Relaxed point defects in CaGa2Te4 (I422)

Each is one defect in a periodic cell, named by the atoms that it adds and removes. Nearby atoms may have rearranged, and its site needn't be the most stable one. Unless it was free, the lattice is the bulk crystal's, which may come from another functional.

Te in place of one Ga atom (Ca8Ga15Te33, charge +1), relaxed in r2SCAN+rVV10:
56
Lattice="8.0609 -8.0609 6.657 8.0609 8.0609 6.657 -8.0609 -8.0609 6.657" pbc="T T T"
Ga 3.964 0.031 3.322
Ca 4.077 4.019 3.394
Te 1.448 -5.474 5.002
Te -1.449 -2.582 4.97
Te 2.559 -1.45 4.978
Te 5.465 1.433 4.992
Ga -4.033 -8.02 6.647
Ga 4.035 -0.048 6.645
Ca 0 -8.042 6.655
Ga 4.034 -8.025 6.663
Ga -0.008 -4.021 6.656
Ca -0.001 -0.014 6.655
Ca 8.058 0.063 6.655
Ga 8.053 4.037 6.654
Ca 8.059 7.99 6.658
Te 5.466 -9.492 8.328
Te -5.5 -6.571 8.286
Te 2.564 -6.604 8.318
Te -1.451 -5.476 8.321
Te 1.446 -2.583 8.33
Te 5.492 -1.484 8.311
Te 2.609 1.439 8.324
Te 6.621 2.583 8.314
Te 9.503 5.474 8.319
Te -2.608 -9.496 8.364
Te 6.583 -5.631 8.605
Te 9.55 -2.431 8.614
Ca 4.074 4.045 9.912
Ga 3.968 -8.077 9.988
Ga 0.003 -4.04 9.981
Ga 4.082 -0.011 9.976
Ga 8.065 4.021 9.987
Ca 3.982 -4.014 10.052
Ga 8.069 -4.034 10.108
Te -1.492 -10.505 11.347
Te 1.476 -13.701 11.363
Te 5.453 -6.622 11.621
Te -1.441 -2.58 11.635
Te 2.591 -1.425 11.646
Te 10.666 -1.436 11.618
Te 5.495 1.459 11.64
Te 2.565 -9.549 11.665
Te 1.441 -5.477 11.664
Te 9.541 -5.488 11.709
Te 6.584 -2.566 11.681
Te 13.556 1.485 11.673
Te 0.009 -12.099 13.311
Ga 4.03 -8.111 13.318
Ga 8.053 -4.021 13.312
Te 6.574 -5.489 14.921
Te 9.534 -2.565 14.934
Te 5.5 -9.511 14.995
Te 2.592 -6.632 14.962
Ga 8.057 -4.039 16.512
Ga 4.084 -8.034 16.646
Ca 3.98 -4.048 16.577

Ca in place of one Te atom (Ca9Ga16Te31, charge +2), relaxed in r2SCAN+rVV10:
56
Lattice="8.0609 -8.0609 6.657 8.0609 8.0609 6.657 -8.0609 -8.0609 6.657" pbc="T T T"
Ca 0.047 0.019 0.043
Ca 4.026 -3.99 3.403
Ca 4.219 3.889 3.781
Te 1.446 -5.484 5.021
Te -1.451 -2.584 4.955
Te 2.602 -1.435 4.988
Te 5.454 1.412 4.988
Ga -4.025 -8.023 6.642
Ca 0.047 -0.005 6.568
Ga -0.017 -4.016 6.654
Ga 4.054 -0.052 6.69
Ga 7.965 -3.994 6.942
Te 5.38 -9.594 8.317
Te -2.604 -9.485 8.33
Te 2.494 -6.71 8.32
Te -5.442 -6.504 8.293
Te 6.439 -5.662 8.327
Te -1.45 -5.449 8.335
Te 1.438 -2.542 8.294
Te 5.598 -1.411 8.34
Te 2.611 1.425 8.299
Te 6.639 2.583 8.29
Te 9.547 5.467 8.343
Ga 8.127 -4.114 9.672
Ga -4.077 -8.044 9.943
Ca 4.061 -3.978 9.943
Ga -0.04 -12.125 10.042
Ga 3.994 -8.098 9.984
Ga 0.018 -3.995 9.959
Ga 4.074 0.005 9.989
Ca 4.009 3.966 9.957
Ga 8.072 4.009 9.98
Te 6.712 -2.625 11.443
Te 5.464 -6.64 11.638
Te 9.486 -5.507 11.562
Te 1.502 -5.403 11.628
Te 10.606 -1.544 11.567
Te 2.609 -1.424 11.642
Te 5.5 1.47 11.646
Te -1.473 -10.671 11.729
Te 2.483 -9.548 11.73
Te -1.378 -2.532 11.661
Te 13.513 1.435 11.662
Te 1.399 -13.456 11.841
Ca -0.134 -7.865 12.854
Ga 8.039 -4.065 13.243
Ga 4.023 -8.011 13.271
Ga 0.036 -4.01 13.329
Ca 7.993 -0.023 13.331
Ga 12.051 -0.032 13.314
Ca 2.1 -9.979 14.988
Te 5.276 -9.687 14.973
Te 2.406 -6.81 14.98
Te 6.584 -5.509 14.966
Te 9.441 -2.653 14.98
Ga 4.084 -8.066 16.683

Ca in place of one Te atom (Ca9Ga16Te31, charge +4), relaxed in r2SCAN+rVV10:
56
Lattice="8.0609 -8.0609 6.657 8.0609 8.0609 6.657 -8.0609 -8.0609 6.657" pbc="T T T"
Ga 0.032 -4.029 3.33
Ca 3.97 -3.968 3.313
Ga 3.95 0.037 3.28
Ca 4.314 3.92 3.77
Te 1.468 -5.47 5.022
Te -1.438 -2.563 4.956
Te 2.597 -1.435 4.986
Te 5.438 1.409 4.989
Ga 7.436 -4.366 6.282
Ga -4.038 -7.921 6.644
Ga 0.004 -3.997 6.647
Ca 0.063 -0.061 6.659
Ga 4.071 -0.086 6.696
Ca -0.049 -7.959 6.782
Te 5.432 -9.552 8.324
Te -2.628 -9.437 8.287
Te 2.541 -6.659 8.315
Te -5.48 -6.427 8.326
Te 6.498 -5.603 8.324
Te -1.435 -5.413 8.35
Te 1.465 -2.532 8.295
Te 5.67 -1.453 8.308
Te 2.658 1.401 8.342
Te 6.681 2.595 8.277
Te 9.559 5.494 8.341
Ca 4.132 3.979 9.847
Ga 4 -8.082 9.975
Ga 0.048 -3.969 9.965
Ca 3.972 -3.915 9.965
Ga 4.175 -0.009 9.988
Ga 7.744 -4.639 10.348
Te -1.533 -10.561 11.47
Te 6.711 -2.611 11.523
Te 10.623 -1.536 11.537
Te 5.462 -6.609 11.633
Te 1.536 -5.373 11.628
Te 2.653 -1.383 11.643
Te 5.529 1.5 11.646
Te -1.344 -2.495 11.658
Te 13.546 1.433 11.666
Te 1.414 -13.447 11.771
Te 2.495 -9.535 11.757
Te 9.601 -5.56 11.821
Ca -0.107 -7.779 12.85
Ga 4.035 -7.998 13.279
Ga 0.062 -3.981 13.322
Ca 0.12 -0.064 13.327
Ga 12.073 -0.029 13.325
Ga 8.07 -4.002 13.367
Ca 2.127 -9.948 14.987
Te 5.307 -9.658 14.965
Te 2.438 -6.779 14.984
Te 6.593 -5.499 14.968
Te 9.527 -2.565 14.98
Ga 8.087 -4.029 16.582
Ga 4.1 -8.055 16.67

Ca in place of one Te atom (Ca9Ga16Te31, charge +1, atomic moments summing to 0.6 μB), relaxed in r2SCAN+rVV10:
56
Lattice="8.0609 -8.0609 6.657 8.0609 8.0609 6.657 -8.0609 -8.0609 6.657" pbc="T T T"
Ga 3.977 -0.01 3.286
Ca 4.004 -4.005 3.369
Ca 4.113 3.856 3.798
Te 1.433 -5.495 5.012
Te -1.463 -2.597 4.963
Te 2.577 -1.457 4.983
Te 5.436 1.403 4.989
Ga -4.033 -8.027 6.638
Ca 0.028 -0.03 6.605
Ca 8.091 -7.965 6.707
Ga -0.028 -4.036 6.658
Ga 4.022 -0.06 6.687
Ga 8.077 -3.746 6.878
Te 5.41 -9.566 8.317
Te -2.624 -9.504 8.31
Te 2.525 -6.684 8.316
Te -5.453 -6.525 8.306
Te -1.456 -5.472 8.341
Te 6.593 -5.499 8.319
Te 1.432 -2.573 8.303
Te 5.57 -1.421 8.329
Te 2.592 1.404 8.319
Te 6.62 2.572 8.288
Te 9.52 5.462 8.334
Ga 8.343 -4.02 9.759
Ca 4.128 -3.997 9.932
Ga -0.058 -12.131 10.028
Ga 4.011 -8.084 9.977
Ga 0.007 -4.021 9.971
Ga 4.068 -0.002 9.995
Ca 3.973 3.953 9.969
Ga 8.054 4 9.974
Te 6.716 -2.621 11.512
Te -1.565 -10.668 11.599
Te 5.486 -6.633 11.626
Te 1.478 -5.439 11.642
Te -1.41 -2.556 11.649
Te 10.616 -1.533 11.596
Te 2.598 -1.436 11.643
Te 5.495 1.464 11.648
Te 2.5 -9.537 11.693
Te 9.491 -5.596 11.693
Te 13.52 1.455 11.671
Te 1.406 -13.438 11.781
Ca -0.171 -7.98 12.831
Ga 4.031 -8.001 13.259
Ga 8.032 -4.083 13.263
Ga 0.012 -4.023 13.321
Ca 7.985 -0.056 13.324
Ga 12.068 -0.023 13.315
Ca 2.116 -9.974 14.98
Te 5.29 -9.676 14.973
Te 2.416 -6.803 14.977
Te 6.566 -5.525 14.965
Te 9.441 -2.651 14.981
Ga 4.094 -8.06 16.691

Ca in place of one Te atom (Ca9Ga16Te31, charge +3, atomic moments summing to 0.5 μB), relaxed in r2SCAN+rVV10:
56
Lattice="8.0609 -8.0609 6.657 8.0609 8.0609 6.657 -8.0609 -8.0609 6.657" pbc="T T T"
Ga 3.971 0.027 3.288
Ca 3.987 -3.994 3.351
Ca 4.25 3.903 3.782
Te 1.457 -5.477 5.021
Te -1.444 -2.574 4.957
Te 2.601 -1.435 4.989
Te 5.451 1.417 4.988
Ga -4.029 -7.973 6.646
Ga 7.747 -4.108 6.646
Ca 0.044 -0.038 6.616
Ca -7.994 -8.083 6.679
Ca -0.053 -8.022 6.722
Ga -0.003 -4.006 6.652
Ga 4.064 -0.063 6.69
Te -2.612 -9.463 8.314
Te 5.418 -9.549 8.321
Te 2.538 -6.671 8.316
Te -5.458 -6.47 8.311
Te -1.441 -5.434 8.34
Te 1.453 -2.539 8.299
Te 5.631 -1.429 8.326
Te 2.635 1.416 8.319
Te 6.659 2.592 8.288
Te 9.552 5.483 8.34
Te 6.508 -5.608 8.356
Ga 8.093 -4.234 9.928
Ca 4.078 3.983 9.9
Ga 4.001 -8.081 9.992
Ga 0.031 -3.987 9.963
Ca 4.022 -3.959 9.965
Ga 4.126 0.004 9.99
Ga 8.085 4.023 9.984
Te 6.712 -2.614 11.496
Te -1.509 -10.603 11.594
Te 1.516 -5.391 11.631
Te 10.607 -1.542 11.566
Te 2.631 -1.4 11.642
Te 13.527 1.434 11.642
Te 5.513 1.487 11.65
Te 2.487 -9.547 11.734
Te 5.467 -6.625 11.654
Te 9.546 -5.537 11.688
Te -1.366 -2.52 11.659
Te 1.411 -13.448 11.802
Ca -0.12 -7.824 12.857
Ga 4.019 -8.01 13.272
Ga 0.047 -3.996 13.327
Ga 8.065 -4.042 13.295
Ga 12.067 -0.026 13.305
Ca 2.094 -9.998 14.98
Te 5.278 -9.684 14.965
Te 2.411 -6.812 14.986
Te 6.591 -5.501 14.967
Te 9.484 -2.61 14.98
Ga 8.047 -4.039 16.643
Ga 4.083 -8.076 16.679

Ga in place of one Te atom (Ca8Ga17Te31, charge +1), relaxed in r2SCAN+rVV10:
56
Lattice="8.0609 -8.0609 6.657 8.0609 8.0609 6.657 -8.0609 -8.0609 6.657" pbc="T T T"
Ca 4.115 3.918 3.53
Te 1.471 -5.518 4.992
Te -1.413 -2.609 4.957
Te 2.59 -1.457 4.97
Te 5.527 1.391 4.97
Ga 7.296 -4.581 6.259
Ga 0.029 -4.046 6.641
Ca 0.035 -0.006 6.628
Ga 4.036 -0.013 6.63
Ca -0.048 -8.033 6.715
Ga 4.075 -8.025 6.693
Te -2.606 -9.484 8.291
Te 5.487 -9.504 8.345
Te -5.464 -6.562 8.283
Te 2.608 -6.601 8.309
Te -1.426 -5.474 8.317
Te 1.48 -2.592 8.3
Te 5.482 -1.51 8.267
Te 2.619 1.429 8.305
Te 6.638 2.561 8.292
Te 9.528 5.452 8.317
Te 6.708 -5.529 8.532
Ga 8.582 -3.838 9.655
Ga 8.434 -1.129 9.704
Ga -4.06 -8.063 9.95
Ca 4.069 4.057 9.928
Ga 4.007 -8.066 10.011
Ga 0.042 -4.033 9.962
Ca 4.089 -4.031 9.993
Ga 4.059 -0.022 9.959
Ga 8.088 3.984 9.976
Te -1.499 -10.626 11.509
Te 1.485 -5.475 11.638
Te 9.565 -5.534 11.635
Te -1.409 -2.603 11.636
Te 6.734 -2.506 11.595
Te 2.622 -1.461 11.635
Te 10.743 -1.493 11.639
Te 13.59 1.4 11.629
Te 5.471 1.476 11.613
Te 1.394 -13.492 11.731
Te 2.558 -9.546 11.667
Te 5.49 -6.63 11.663
Ca -0.002 -7.966 13.214
Ga 8.17 -4.023 13.205
Ga 4.052 -8.118 13.29
Ga 0.027 -4.049 13.302
Ca 0.062 -0.067 13.339
Ga 4.036 0.041 13.275
Te 2.626 -6.641 14.936
Te 6.651 -5.444 14.879
Te 9.548 -2.572 14.943
Te 5.444 -9.606 14.953
Ca 4.033 -4.006 16.526
Ga 4.065 -8.109 16.571
Ga 8.107 -4.035 16.559

Ga in place of one Te atom (Ca8Ga17Te31, charge +3), relaxed in r2SCAN+rVV10:
56
Lattice="8.0609 -8.0609 6.657 8.0609 8.0609 6.657 -8.0609 -8.0609 6.657" pbc="T T T"
Ga 0.049 -3.977 3.296
Te 1.473 -5.501 4.949
Te 5.493 1.405 4.942
Te -1.417 -2.579 4.954
Te 2.652 -1.507 4.984
Ga 7.618 -4.361 6.314
Ga -0.003 -4.059 6.616
Ga 4.098 -0.06 6.645
Ca 0.094 -0.077 6.735
Ca 0.058 -8.059 6.886
Te 2.634 -6.643 8.244
Te 6.514 -5.626 8.234
Te -2.567 -9.538 8.285
Te 5.502 -9.548 8.283
Te -5.456 -6.59 8.272
Te -1.413 -5.499 8.306
Te 1.5 -2.628 8.26
Te 5.634 -1.486 8.282
Te 2.681 1.399 8.324
Te 6.672 2.581 8.28
Te 9.585 5.462 8.282
Ga -4.049 -8.1 9.936
Ga 4.059 -8.082 9.921
Ga 0.047 -4.04 9.938
Ca 4.126 4.042 9.927
Ca 3.982 -4.017 9.973
Ga 4.129 -0.055 9.953
Ga 8.016 0.321 9.966
Ca -3.865 -4.126 10.117
Ga 7.584 -4.865 10.432
Te -1.435 -10.606 11.487
Te 6.711 -2.677 11.517
Te 2.617 -9.544 11.606
Te 5.477 -6.612 11.621
Te 1.509 -5.486 11.587
Te -1.39 -2.625 11.632
Te 2.642 -1.47 11.595
Te 10.628 -1.485 11.555
Te 5.542 1.41 11.646
Te 13.576 1.396 11.586
Te 1.502 -13.509 11.712
Te 9.635 -5.593 11.758
Ca -0.001 -7.952 12.967
Ga 12.112 -0.072 13.24
Ga 4.06 -8.199 13.305
Ga 0.108 -4.052 13.275
Ga 8.142 -4.024 13.322
Ca 0.063 -0.113 13.252
Ga 4.044 -0.032 13.292
Te 2.594 -6.685 14.871
Te 6.682 -5.508 14.943
Te 9.602 -2.599 14.949
Te 5.474 -9.603 14.981
Ca 4.061 -4.058 16.533
Ga 4.037 -8.103 16.58
Ga 8.158 -4.059 16.568

Ga in place of one Te atom (Ca8Ga17Te31, charge -1), relaxed in r2SCAN+rVV10:
56
Lattice="8.0609 -8.0609 6.657 8.0609 8.0609 6.657 -8.0609 -8.0609 6.657" pbc="T T T"
Ca 4.031 3.914 3.544
Te 2.532 -1.465 4.945
Te 1.436 -5.514 4.974
Te -1.46 -2.625 4.954
Te 5.463 1.402 4.997
Ga 4.077 -8.032 6.635
Ga -0.011 -4.063 6.636
Ga 3.931 -0.005 6.641
Ca 8.078 -7.878 6.675
Ca -0.047 -0.053 6.695
Te 5.408 -1.475 8.248
Te -2.599 -9.523 8.295
Te 5.488 -9.502 8.299
Te -5.429 -6.582 8.293
Te 2.616 -6.601 8.28
Te -1.44 -5.511 8.308
Te 6.74 -5.37 8.264
Te 1.449 -2.62 8.298
Te 6.605 2.56 8.286
Te 9.494 5.465 8.3
Te 2.548 1.418 8.362
Ga 8.682 -1.617 9.34
Ga 8.646 -4.206 9.729
Ca 4.202 -4.066 9.917
Ga -0.039 -12.078 10.029
Ga -4.041 -8.095 9.958
Ga 4.035 -8.064 9.965
Ga 0.011 -4.067 9.965
Ga 4.045 -0.012 9.979
Ga 8.056 3.994 9.951
Te -1.608 -10.636 11.513
Te 6.772 -2.548 11.505
Te 2.554 -9.507 11.614
Te 5.5 -6.639 11.634
Te 1.453 -5.495 11.645
Te -1.432 -2.595 11.607
Te 2.593 -1.458 11.629
Te 10.7 -1.502 11.616
Te 5.508 1.437 11.619
Te 13.555 1.45 11.592
Te 1.466 -13.38 11.733
Te 9.561 -5.676 11.802
Ca -0.065 -8.146 13.168
Ga 8.103 -4.042 13.22
Ga 4.013 -8.072 13.273
Ga -0.009 -4.046 13.291
Ca 8.042 -0.056 13.302
Ga 4.063 -0.014 13.267
Ga 0.255 -11.493 13.508
Te 5.368 -9.624 14.934
Te 2.567 -6.662 14.943
Te 6.628 -5.458 14.918
Te 9.482 -2.6 14.96
Ga 4.068 -8.077 16.603
Ca 4.033 -4.026 16.599
Ca 12.023 -4.064 16.66

Ga in place of one Te atom (Ca8Ga17Te31, charge +2, atomic moments summing to 0.6 μB), relaxed in r2SCAN+rVV10:
56
Lattice="8.0609 -8.0609 6.657 8.0609 8.0609 6.657 -8.0609 -8.0609 6.657" pbc="T T T"
Ga 0.056 -3.978 3.303
Ca 4.188 3.941 3.475
Te 5.501 1.412 4.935
Te 1.481 -5.492 4.963
Te -1.415 -2.578 4.957
Te 2.657 -1.502 4.978
Ga 7.492 -4.485 6.189
Ga -0.002 -4.056 6.625
Ga 4.113 -0.063 6.647
Ca 0.084 -0.074 6.728
Ca 0.058 -8.059 6.839
Te 6.522 -5.621 8.248
Te -2.568 -9.521 8.264
Te 5.508 -9.537 8.293
Te -5.467 -6.58 8.277
Te 2.629 -6.643 8.268
Te -1.405 -5.503 8.315
Te 1.5 -2.617 8.269
Te 5.663 -1.486 8.279
Te 2.693 1.401 8.319
Te 6.681 2.58 8.288
Te 9.59 5.468 8.29
Ga -4.045 -8.091 9.924
Ga 0.051 -4.039 9.948
Ga 4.15 -0.048 9.947
Ca 4.114 4.045 9.924
Ga 4.073 -8.073 9.952
Ca 4.011 -4.023 9.967
Ga 8.043 0.303 9.985
Ga 7.508 -4.935 10.502
Te -1.438 -10.593 11.431
Te 6.722 -2.654 11.529
Te 2.607 -9.563 11.588
Te 1.52 -5.478 11.595
Te -1.389 -2.614 11.635
Te 2.652 -1.469 11.587
Te 10.63 -1.467 11.586
Te 5.535 1.438 11.646
Te 13.586 1.412 11.57
Te 1.515 -13.523 11.67
Te 5.481 -6.604 11.674
Te 9.642 -5.595 11.767
Ca 0.007 -7.965 12.934
Ga 4.038 -8.213 13.341
Ga 0.105 -4.043 13.279
Ga 8.154 -4.011 13.315
Ca 0.07 -0.094 13.256
Ga 4.04 -0.01 13.285
Ga 12.128 -0.037 13.256
Te 2.512 -6.698 14.9
Te 6.693 -5.502 14.939
Te 9.614 -2.586 14.947
Te 5.468 -9.676 15.001
Ca 4.065 -4.049 16.523
Ga 4.038 -8.112 16.558
Ga 8.179 -4.055 16.551

Ga in place of one Te atom (Ca8Ga17Te31, charge +4, atomic moments summing to 0.6 μB), loosely relaxed in r2SCAN+rVV10:
56
Lattice="8.0609 -8.0609 6.657 8.0609 8.0609 6.657 -8.0609 -8.0609 6.657" pbc="T T T"
Ga 0.038 -3.877 3.297
Te 1.406 -5.541 4.886
Te 5.522 1.403 4.928
Te -1.416 -2.555 4.994
Te 2.692 -1.52 5.003
Ga 7.483 -4.494 6.237
Ga -0.022 -4.086 6.622
Ga 4.134 -0.033 6.644
Ca 0.084 -0.085 6.721
Ca 0.098 -8.099 6.923
Te 1.54 -2.68 8.236
Te -2.541 -9.551 8.283
Te 5.529 -9.547 8.314
Te 2.648 -6.659 8.264
Te -5.43 -6.61 8.259
Te 6.517 -5.642 8.298
Te -1.404 -5.522 8.316
Te 5.712 -1.388 8.344
Te 2.657 1.401 8.288
Te 6.624 2.698 8.269
Te 9.634 5.474 8.287
Ga -4.027 -8.108 9.935
Ga 0.078 -4.068 9.93
Ga 7.664 0.645 9.91
Ga 4.068 -8.093 9.957
Ca 4.013 -4.071 10.026
Ga 4.048 -0.034 9.951
Ca -3.844 -4.105 10.127
Ga 7.715 -4.695 10.341
Te -1.454 -10.636 11.474
Te 6.725 -2.643 11.549
Te 2.619 -9.578 11.611
Te 1.532 -5.521 11.59
Te -1.344 -2.636 11.632
Te 2.645 -1.508 11.587
Te 10.656 -1.488 11.593
Te 13.587 1.387 11.609
Te 5.468 1.458 11.635
Te 1.491 -13.528 11.721
Te 5.486 -6.638 11.663
Te 9.647 -5.582 11.731
Ca 0.035 -8.031 12.853
Ca 0.083 -0.118 13.246
Ga 4.042 -8.194 13.308
Ga 0.193 -4.036 13.255
Ga 8.15 -4.047 13.324
Ga 4.045 -0.095 13.303
Ga 12.13 -0.082 13.274
Te 2.511 -6.763 14.904
Te 6.681 -5.526 14.936
Te 5.474 -9.597 14.989
Te 9.608 -2.621 14.953
Ca 4.078 -4.088 16.501
Ga 4.029 -8.126 16.59
Ga 8.162 -4.085 16.565
Ca 12.141 -3.972 16.591

Ga in place of one Ca atom (Ca7Ga17Te32, charge +1), relaxed in r2SCAN+rVV10:
56
Lattice="8.0609 -8.0609 6.657 8.0609 8.0609 6.657 -8.0609 -8.0609 6.657" pbc="T T T"
Ga 0.117 -4.041 3.339
Ga 4.032 0.12 3.341
Te 1.536 -5.499 5.032
Te -1.378 -2.614 4.987
Te 2.62 -1.375 5.001
Te 5.502 1.54 5.023
Ca 0 0.001 6.501
Ga -4.088 -7.869 6.711
Ga 7.847 -4.092 6.713
Ga 0.061 -4.038 6.665
Ga 4.051 0.064 6.667
Te -2.62 -9.397 8.301
Te 2.634 -6.718 8.268
Te -1.381 -5.478 8.341
Te 1.498 -2.575 8.328
Te 9.4 -2.628 8.286
Te 2.577 1.499 8.314
Te 6.722 2.626 8.283
Te 5.553 -9.575 8.42
Te -5.554 -6.551 8.388
Te 6.546 -5.554 8.406
Te 5.481 -1.379 8.354
Te 9.578 5.549 8.4
Ca 4.065 -4.098 9.853
Ca 4.099 4.063 9.851
Ga -0.088 -12.057 9.988
Ga 4.018 -8.166 9.999
Ga 0.1 -4.074 9.979
Ga 7.95 -4.03 9.999
Ga 12.051 -0.089 9.985
Ga 4.063 0.1 9.981
Ga 0 -0.004 11.565
Te 1.299 -13.603 11.683
Te -1.55 -10.661 11.657
Te 2.558 -9.599 11.672
Te 5.441 -6.684 11.671
Te 1.55 -5.458 11.671
Te 9.439 -5.437 11.679
Te 6.523 -2.556 11.664
Te -1.302 -2.526 11.653
Te 10.665 -1.548 11.664
Te 2.527 -1.306 11.659
Te 13.605 1.303 11.669
Te 5.458 1.55 11.666
Ca 0.002 -8.061 13.295
Ga 4.012 -8.138 13.326
Ga 7.985 -4.003 13.327
Ca 8.062 0.003 13.296
Ga 0.199 -3.963 13.366
Ga 12.167 -0.211 13.367
Te 5.48 -9.561 14.996
Te 2.578 -6.683 14.995
Te 6.564 -5.478 14.987
Te 9.439 -2.575 15.007
Ca 3.96 -12.129 16.505
Ca 3.997 -3.959 16.506
